Relaxed point defects in TiGeRu2 (Fm-3m)

Each is one defect in a periodic cell, named by the atoms that it adds and removes. Nearby atoms may have rearranged, and its site needn't be the most stable one. Unless it was free, the lattice is the bulk crystal's, which may come from another functional.

One Ti vacancy (Ge27Ru54Ti26, charge -4), relaxed in r2SCAN:
107
Lattice="-9.0587 0 9.0587 0 9.0587 9.0587 -9.0587 9.0587 0" pbc="T T T"
Ti -3.003 3.004 0.001
Ti -6.055 6.055 0
Ru -1.526 1.529 1.526
Ru -4.529 4.532 1.516
Ru -7.53 7.531 1.528
Ge -9.058 9.059 2.939
Ti -3.004 0 3.005
Ti -6.037 3.021 3.021
Ge -3.003 3.004 3.005
Ti 0 3.004 3.004
Ti -3.021 6.038 3.022
Ti -9.059 6.055 3.004
Ge -6.053 6.054 3.005
Ti -6.056 9.059 3.002
Ru -4.529 1.514 4.529
Ru -7.542 4.531 4.53
Ru -4.528 4.527 4.531
Ru -1.515 4.532 4.529
Ru -7.552 7.549 4.536
Ru -4.529 7.544 4.529
Ru -10.565 7.556 4.536
Ru -10.564 10.562 4.538
Ru -7.553 10.568 4.536
Ti -3.02 3.021 6.039
Ge -9.058 6.037 6.037
Ti -6.036 6.038 6.037
Ge -12.079 9.059 6.038
Ti -9.056 9.059 6.032
Ge -6.035 9.059 6.036
Ge -9.058 12.081 6.037
Ti -6.054 0 6.055
Ti -9.057 3.004 6.056
Ge -6.054 3.004 6.056
Ge -3.004 6.054 6.055
Ti -3.001 9.059 6.058
Ti -9.057 15.114 6.056
Ru -7.532 1.529 7.533
Ru -4.53 4.531 7.544
Ru -1.527 7.532 7.532
Ru -10.565 4.539 7.552
Ru -7.551 4.536 7.553
Ru -10.566 7.548 7.551
Ru -4.535 7.549 7.554
Ru -13.581 7.556 7.552
Ru -7.55 7.553 7.55
Ru -13.58 10.562 7.554
Ru -10.567 10.569 7.55
Ru -7.549 10.565 7.551
Ru -4.535 10.568 7.553
Ru -10.564 13.578 7.553
Ru -7.552 13.581 7.552
Ge -9.058 2.939 9.059
Ti -6.055 3.004 9.059
Ge -12.081 6.037 9.059
Ti -9.058 6.034 9.059
Ge -6.036 6.037 9.059
Ge -15.179 9.059 9.059
Ti -12.086 9.058 9.061
Ge -9.058 9.059 9.059
Ti -6.03 9.059 9.057
Ge -2.937 9.059 9.059
Ge -12.08 12.08 9.059
Ti -9.058 12.084 9.059
Ge -6.036 12.081 9.059
Ti -12.061 15.114 9.06
Ge -9.058 15.178 9.059
Ru -10.564 4.536 10.567
Ru -7.552 4.539 10.566
Ru -13.581 7.549 10.566
Ru -7.549 7.548 10.568
Ru -10.567 7.553 10.567
Ru -4.536 7.556 10.565
Ru -16.589 10.585 10.587
Ru -13.581 10.568 10.564
Ru -10.566 10.564 10.568
Ru -7.55 10.569 10.567
Ru -4.535 10.562 10.566
Ru -13.586 13.586 10.575
Ru -10.565 13.581 10.565
Ru -7.551 13.579 10.567
Ru -10.584 16.588 10.585
Ge -9.058 6.037 12.082
Ge -12.081 9.059 12.082
Ti -9.06 9.059 12.087
Ge -6.037 9.059 12.08
Ge -15.112 12.063 12.064
Ti -12.08 12.079 12.081
Ge -9.058 12.081 12.082
Ti -15.096 15.096 12.08
Ge -12.062 15.113 12.063
Ru -10.563 7.549 13.583
Ru -7.552 7.555 13.581
Ru -13.587 10.573 13.589
Ru -10.564 10.568 13.582
Ru -7.551 10.562 13.582
Ru -16.6 13.586 13.59
Ru -13.588 13.591 13.588
Ru -10.574 13.586 13.589
Ru -13.587 16.603 13.589
Ti -15.095 12.079 15.096
Ge -12.062 12.064 15.113
Ge -15.112 15.113 15.114
Ti -12.079 15.096 15.097
Ge -9.058 9.059 15.18
Ru -10.586 10.586 16.59
Ru -13.587 13.586 16.603
Ru -16.59 16.588 16.592

One Ge vacancy (Ge26Ru54Ti27, charge -4), relaxed in r2SCAN:
107
Lattice="-9.0587 0 9.0587 0 9.0587 9.0587 -9.0587 9.0587 0" pbc="T T T"
Ti -3.019 3.02 0
Ru -1.521 1.513 1.509
Ru -4.534 4.53 1.513
Ru -7.55 7.537 1.508
Ti -3.018 -0.001 3.019
Ti -6.039 3.019 3.02
Ge -3.014 3.019 3.021
Ti -9.06 6.039 3.02
Ge -6.039 6.044 3.019
Ge -9.042 9.074 3.019
Ru -4.531 1.514 4.528
Ru -7.546 4.53 4.525
Ru -4.53 4.524 4.528
Ru -1.52 4.532 4.528
Ru -7.548 7.536 4.53
Ru -4.529 7.537 4.53
Ru -10.569 7.551 4.528
Ru -10.578 10.566 4.53
Ru -7.542 10.576 4.522
Ti -6.04 -0.001 6.041
Ti -9.059 3.02 6.04
Ge -6.038 3.019 6.044
Ge -9.061 6.041 6.041
Ti -6.04 6.039 6.04
Ge -3.016 6.042 6.042
Ge -12.075 9.056 6.043
Ti -9.04 9.075 6.021
Ge -6.039 9.074 6.023
Ti -12.077 12.078 6.041
Ge -9.042 12.078 6.023
Ru -7.55 1.513 7.538
Ru -10.569 4.529 7.549
Ru -7.549 4.526 7.538
Ru -4.53 4.532 7.538
Ru -10.568 7.549 7.549
Ru -4.53 7.547 7.549
Ru -1.51 7.549 7.549
Ru -13.59 7.55 7.548
Ru -7.548 7.551 7.549
Ru -13.588 10.565 7.539
Ru -10.568 10.572 7.548
Ru -10.568 13.584 7.55
Ru -7.548 10.566 7.56
Ru -4.529 10.571 7.56
Ru -7.549 13.591 7.559
Ge -9.043 3.019 9.074
Ti -15.097 6.039 9.057
Ge -12.076 6.041 9.057
Ti -9.041 6.02 9.076
Ge -6.039 6.023 9.075
Ti -18.1 9.078 9.076
Ge -15.097 9.074 9.075
Ti -12.096 9.075 9.077
Ge -9.062 9.056 9.056
Ti -6.039 9.058 9.058
Ge -3.017 9.057 9.057
Ti -15.099 12.078 9.121
Ge -12.095 12.078 9.075
Ti -9.06 12.078 9.057
Ge -6.04 12.078 9.054
Ti -12.097 15.081 9.077
Ge -9.062 15.1 9.056
Ru -10.579 4.526 10.568
Ru -7.542 4.526 10.575
Ru -13.588 7.536 10.569
Ru -10.569 7.55 10.57
Ru -7.549 7.56 10.568
Ru -4.53 7.561 10.568
Ru -16.601 10.571 10.575
Ru -13.595 10.576 10.575
Ru -10.558 10.566 10.57
Ru -7.548 10.574 10.57
Ru -4.532 10.568 10.573
Ru -13.595 13.58 10.576
Ru -10.558 13.591 10.569
Ru -7.548 13.583 10.57
Ru -10.568 16.606 10.57
Ti -12.077 6.039 12.078
Ge -9.043 6.024 12.078
Ti -15.097 9.12 12.079
Ge -12.094 9.074 12.078
Ti -9.06 9.058 12.079
Ge -6.039 9.054 12.079
Ti -18.054 12.078 12.077
Ti -12.142 12.078 12.08
Ge -9.064 12.078 12.077
Ti -15.098 15.036 12.078
Ge -12.094 15.082 12.079
Ru -10.568 7.547 13.587
Ru -7.549 7.561 13.587
Ru -13.594 10.572 13.582
Ru -10.558 10.572 13.588
Ru -7.545 10.568 13.585
Ru -16.6 13.58 13.582
Ru -13.595 13.585 13.582
Ru -10.557 13.584 13.589
Ru -13.586 16.619 13.59
Ti -15.096 12.078 15.036
Ti -12.096 9.078 15.081
Ge -9.061 9.057 15.1
Ge -12.094 12.078 15.082
Ti -18.1 15.081 15.08
Ge -15.098 15.082 15.082
Ti -12.096 15.078 15.081
Ru -10.568 10.568 16.608
Ru -13.587 13.585 16.619
Ru -16.606 16.606 16.608
